Relaxed structures: P-4m2 AlInAs2(112) [zincblende (110)] on P-4m2 HgCdTe2(100) [zincblende (110)]

2 cells of AlInAs2(112) on 3 of HgCdTe2(100), with [11-1] along [011]; the film is strained by −3.2% and −3.8% in the plane and +2.8% along its normal. The learned potential PET-MAD placed the film on the substrate, for up to three pairs of terminations. DFT then relaxed up to 6 Å on each side of the interface, with the rest of the substrate held and the rest of the film rigid, and the same atoms of each slab alone.

The interface (22 Al, 44 As, 15 Cd, 15 Hg, 22 In and 30 Te atoms), relaxed in r2SCAN+rVV10:
148
Lattice="4.6089 6.5552 0 -9.2178 6.5552 0 0 0 60.48" pbc="T T F"
Te 0.003 1.511 7.745
Te -4.606 8.066 7.745
Te 0.003 8.066 7.745
Cd -2.301 2.846 8.566
Cd -6.91 9.401 8.566
Cd -2.301 9.401 8.566
Hg 0.003 0.12 10.168
Hg -4.606 6.675 10.168
Hg 0.003 6.675 10.168
Te -6.912 4.975 10.337
Te -2.304 4.975 10.337
Te 2.305 4.975 10.337
Te 0 1.646 12.591
Cd -2.304 3.278 12.591
Cd 2.304 3.278 12.591
Te -4.609 8.201 12.591
Te 0 8.201 12.591
Cd -2.304 9.833 12.591
Hg 0 0 14.895
Te -2.304 4.909 14.895
Te 2.304 4.909 14.895
Hg -4.609 6.555 14.895
Hg 0 6.555 14.895
Te -2.304 11.464 14.895
Te 0 1.646 17.2
Cd -2.304 3.278 17.2
Cd 2.304 3.278 17.2
Te -4.609 8.201 17.2
Te 0 8.201 17.2
Cd -2.304 9.833 17.2
Hg 0 0 19.504
Te -2.304 4.909 19.504
Te 2.304 4.909 19.504
Hg -4.609 6.555 19.504
Hg 0 6.555 19.504
Te -2.304 11.464 19.504
Te 0 1.646 21.808
Cd -2.304 3.278 21.808
Cd 2.304 3.278 21.808
Te -4.609 8.201 21.808
Te 0 8.201 21.808
Cd -2.304 9.833 21.808
Hg 0 0 24.113
Te -2.304 4.909 24.113
Te 2.304 4.909 24.113
Hg -4.609 6.555 24.113
Hg 0 6.555 24.113
Te -2.304 11.464 24.113
Cd -2.516 3.204 26.346
Te -0.076 1.782 26.353
Te -4.637 8.199 26.378
Cd -6.927 9.807 26.371
Te -0.073 8.039 26.523
Cd -2.314 9.827 26.454
Te 2.964 5.126 28.382
Hg 0.26 5.59 28.375
Te -2.46 5.043 28.531
Hg -4.808 6.785 28.762
Hg 0.503 1.389 29.1
Te -1.493 10.746 29.091
As 2.086 8.125 30.634
In -5.517 10.52 30.856
As -5.122 7.967 31.036
As -3.06 11.49 31.033
Al -2.437 3.951 31.052
As -0.085 4.489 31.14
Al -7.462 7.378 31.207
In -0.107 7.058 31.406
As -3.843 4.854 32.9
In 2.877 7.381 33.043
Al -3.959 7.264 33.104
In -1.676 10.568 33.068
As 0.71 1.62 33.23
As -1.65 7.999 33.247
Al 0.759 4.039 33.339
As 3.054 4.786 33.275
In -2.883 4.029 35.23
As -4.986 8.13 35.169
As -0.453 4.891 35.26
In -7.397 7.242 35.35
Al -0.48 7.3 35.312
Al -5.032 10.555 35.295
As 1.823 8.009 35.364
As -2.72 11.238 35.371
As 3.07 4.857 37.33
As -1.539 8.135 37.33
In 0.645 4.021 37.43
In -3.964 7.299 37.43
Al 2.985 7.272 37.428
Al -1.624 10.549 37.428
As 0.671 1.453 37.528
As -3.938 4.731 37.528
As 1.909 8.123 39.464
As -2.699 11.4 39.464
Al -2.785 3.982 39.562
Al -7.394 7.26 39.562
In -0.516 7.287 39.565
In -5.124 10.565 39.565
As -0.49 4.718 39.663
As -5.099 7.996 39.663
As 0.749 1.556 41.599
As -3.86 4.833 41.599
Al 0.663 3.97 41.697
Al -3.946 7.247 41.697
In 2.933 7.275 41.699
In -1.676 10.552 41.699
As 2.958 4.706 41.797
As -1.65 7.984 41.797
As -0.412 4.821 43.733
As -5.021 8.098 43.733
In -2.837 3.985 43.834
Al -0.497 7.235 43.831
In -7.446 7.263 43.834
Al -5.106 10.513 43.831
As 1.798 7.972 43.932
As -2.811 11.249 43.932
As 3.036 4.809 45.868
As -1.573 8.086 45.868
In 0.611 3.973 45.969
Al 2.951 7.223 45.966
In -3.998 7.25 45.969
Al -1.658 10.501 45.966
As 0.637 1.404 46.067
As -3.972 4.682 46.067
As 1.916 8.047 48.035
As -2.693 11.324 48.035
Al -2.802 3.912 48.066
Al -7.411 7.19 48.066
In -0.523 7.234 48.068
In -5.132 10.512 48.068
As -0.504 4.662 48.221
As -5.113 7.94 48.221
As 0.695 1.515 50.069
As -3.914 4.793 50.069
Al 0.636 3.931 50.303
As 2.945 4.641 50.305
Al -3.973 7.208 50.303
As -1.664 7.919 50.305
In 2.876 7.222 50.366
In -1.732 10.5 50.366
In -2.498 3.712 51.914
Al -0.162 6.9 51.899
In -7.106 6.989 51.914
Al -4.77 10.178 51.899
As -0.168 4.593 52.527
As -4.777 7.87 52.527
As 1.863 7.851 52.741
As -2.746 11.129 52.741

The strained slab of P-4m2 AlInAs2(112) [zincblende (110)] alone (22 Al, 44 As and 22 In atoms), relaxed in r2SCAN+rVV10:
88
Lattice="4.6089 6.5552 0 -9.2178 6.5552 0 0 0 35.84" pbc="T T F"
As 2.005 8.106 6.87
As -2.604 11.383 6.871
As -0.233 4.533 7.07
As -4.841 7.81 7.07
Al -2.403 3.774 7.734
In -0.186 7.032 7.663
Al -7.012 7.051 7.734
In -4.795 10.309 7.663
In 2.924 7.319 9.232
In -1.685 10.597 9.232
As 0.76 1.587 9.328
Al 0.658 4.013 9.309
As -3.849 4.864 9.328
Al -3.951 7.29 9.309
As 2.958 4.749 9.532
As -1.651 8.026 9.531
As -0.392 4.853 11.396
As -5.001 8.13 11.396
Al -0.464 7.274 11.546
Al -5.072 10.552 11.546
In -2.814 3.989 11.555
In -7.423 7.266 11.555
As 1.854 7.973 11.566
As -2.754 11.25 11.566
As 3.051 4.857 13.551
Al 2.966 7.271 13.649
As -1.558 8.134 13.551
Al -1.643 10.549 13.649
As 0.652 1.452 13.75
In 0.626 4.021 13.652
As -3.957 4.73 13.75
In -3.983 7.298 13.652
As 1.89 8.122 15.686
As -2.719 11.4 15.686
Al -2.804 3.981 15.784
Al -7.413 7.259 15.784
In -0.535 7.286 15.786
In -5.143 10.564 15.786
As -0.509 4.718 15.884
As -5.118 7.995 15.884
As 0.729 1.555 17.82
As -3.879 4.832 17.82
Al 0.644 3.969 17.918
Al -3.965 7.247 17.918
In 2.913 7.274 17.921
In -1.695 10.552 17.921
As 2.939 4.706 18.019
As -1.67 7.983 18.019
As -0.431 4.82 19.955
As -5.04 8.098 19.955
In -2.856 3.984 20.055
Al -0.517 7.234 20.053
In -7.465 7.262 20.055
Al -5.125 10.512 20.053
As 1.779 7.971 20.154
As -2.83 11.248 20.154
As 3.017 4.808 22.09
As -1.592 8.085 22.09
In 0.592 3.972 22.19
In -4.017 7.25 22.19
Al 2.932 7.222 22.188
Al -1.677 10.5 22.188
As 0.618 1.404 22.288
As -3.991 4.681 22.288
Al -2.821 3.911 24.288
Al -7.43 7.189 24.288
In -0.542 7.234 24.29
As 1.897 8.046 24.256
In -5.151 10.511 24.29
As -2.712 11.323 24.256
As -0.524 4.661 24.443
As -5.132 7.939 24.443
As 0.676 1.514 26.29
As -3.933 4.792 26.29
Al 0.617 3.93 26.525
As 2.926 4.64 26.526
Al -3.992 7.207 26.525
As -1.683 7.918 26.526
In 2.857 7.221 26.588
In -1.752 10.499 26.588
In -2.517 3.711 28.136
Al -0.181 6.9 28.12
In -7.125 6.989 28.136
Al -4.79 10.177 28.12
As -0.187 4.592 28.749
As -4.796 7.869 28.749
As 1.843 7.851 28.963
As -2.765 11.128 28.963

The interface (22 Al, 44 As, 15 Cd, 15 Hg, 22 In and 30 Te atoms), relaxed in r2SCAN+rVV10:
148
Lattice="4.6089 6.5552 0 -9.2178 6.5552 0 0 0 60.48" pbc="T T F"
Te -2.307 4.779 7.745
Te 2.302 4.779 7.745
Te -2.307 11.334 7.745
Hg -4.61 6.106 8.543
Hg -0.001 6.106 8.543
Hg -4.61 12.661 8.543
Cd -2.302 3.359 10.185
Cd 2.307 3.359 10.185
Cd -2.302 9.914 10.185
Te 0.002 1.704 10.287
Te -4.607 8.259 10.287
Te 0.002 8.259 10.287
Hg 0 0 12.567
Te -2.304 4.909 12.567
Te 2.304 4.909 12.567
Hg -4.609 6.555 12.567
Hg 0 6.555 12.567
Te -2.304 11.464 12.567
Te 0 1.646 14.872
Cd -2.304 3.278 14.872
Cd 2.304 3.278 14.872
Te -4.609 8.201 14.872
Te 0 8.201 14.872
Cd -2.304 9.833 14.872
Hg 0 0 17.176
Te -2.304 4.909 17.176
Te 2.304 4.909 17.176
Hg -4.609 6.555 17.176
Hg 0 6.555 17.176
Te -2.304 11.464 17.176
Te 0 1.646 19.481
Cd -2.304 3.278 19.481
Cd 2.304 3.278 19.481
Te -4.609 8.201 19.481
Te 0 8.201 19.481
Cd -2.304 9.833 19.481
Hg 0 0 21.785
Te -2.304 4.909 21.785
Te 2.304 4.909 21.785
Hg -4.609 6.555 21.785
Hg 0 6.555 21.785
Te -2.304 11.464 21.785
Te 0 1.646 24.089
Cd -2.304 3.278 24.089
Cd 2.304 3.278 24.089
Te -4.609 8.201 24.089
Te 0 8.201 24.089
Cd -2.304 9.833 24.089
Te 2.217 5.056 26.314
Hg -4.554 6.34 26.267
Hg -0.242 6.482 26.296
Te -2.355 11.47 26.336
Hg 4.564 6.538 26.37
Te -2.322 4.663 26.559
Te 0.572 1.818 28.436
Te -4.609 8.239 28.504
Te -0.262 8.297 28.535
Cd -2.107 2.508 28.634
Cd -2.453 10.049 28.742
Cd 2.324 4.341 29.037
As -0.403 4.842 30.638
In -7.804 7.21 30.885
Al -0.248 7.233 31.037
As -5.391 8.222 30.995
As -2.954 11.206 31.01
As 2.117 7.746 31.12
Al -5.346 10.693 31.101
In -2.557 3.747 31.531
As -1.593 8.138 32.917
In 0.487 4.075 33.032
In -4.008 7.258 33.009
Al -1.823 10.547 33.089
As 2.921 4.882 33.21
As 0.663 1.488 33.269
As -4.111 4.707 33.31
Al 2.986 7.291 33.327
In -0.662 7.285 35.241
As 1.764 8.149 35.244
As -2.809 11.396 35.177
Al -2.88 3.998 35.328
Al -7.427 7.267 35.292
As -5.103 7.933 35.326
In -5.216 10.493 35.339
As -0.58 4.712 35.351
As 0.664 1.567 37.323
As -3.945 4.844 37.323
Al 0.578 3.981 37.421
Al -4.031 7.259 37.421
In 2.848 7.286 37.424
In -1.761 10.564 37.424
As 2.873 4.718 37.522
As -1.735 7.995 37.522
As -0.497 4.832 39.458
As -5.106 8.11 39.458
In -2.922 3.996 39.558
Al -0.582 7.247 39.556
In -7.531 7.274 39.558
Al -5.191 10.524 39.556
As 1.713 7.983 39.656
As -2.896 11.261 39.656
As 2.951 4.82 41.592
As -1.658 8.098 41.592
In 0.526 3.984 41.693
Al 2.866 7.234 41.691
In -4.083 7.262 41.693
Al -1.743 10.512 41.691
As 0.552 1.416 41.791
As -4.057 4.693 41.791
As 1.79 8.085 43.727
As -2.819 11.363 43.727
Al -2.904 3.945 43.825
Al -7.513 7.222 43.825
In -0.635 7.25 43.828
In -5.244 10.527 43.828
As -0.609 4.681 43.926
As -5.218 7.959 43.926
As 0.629 1.518 45.862
As -3.979 4.796 45.862
Al 0.544 3.933 45.96
Al -4.065 7.21 45.96
In 2.813 7.237 45.962
In -1.795 10.515 45.962
As 2.839 4.669 46.06
As -1.77 7.946 46.06
As -0.491 4.756 48.028
As -5.1 8.034 48.028
In -2.93 3.944 48.062
In -7.539 7.221 48.062
Al -0.6 7.177 48.06
Al -5.209 10.454 48.06
As 1.698 7.927 48.215
As -2.911 11.204 48.215
As 2.897 4.78 50.062
As -1.712 8.057 50.062
As 0.538 1.351 50.298
As -4.07 4.628 50.298
Al 2.838 7.195 50.297
Al -1.771 10.473 50.297
In 0.47 3.931 50.36
In -4.139 7.209 50.36
Al -2.568 3.61 51.892
Al -7.177 6.887 51.892
In -0.295 6.976 51.908
In -4.904 10.254 51.908
As 2.034 7.857 52.521
As -2.575 11.135 52.521
As -0.544 4.561 52.735
As -5.153 7.838 52.735
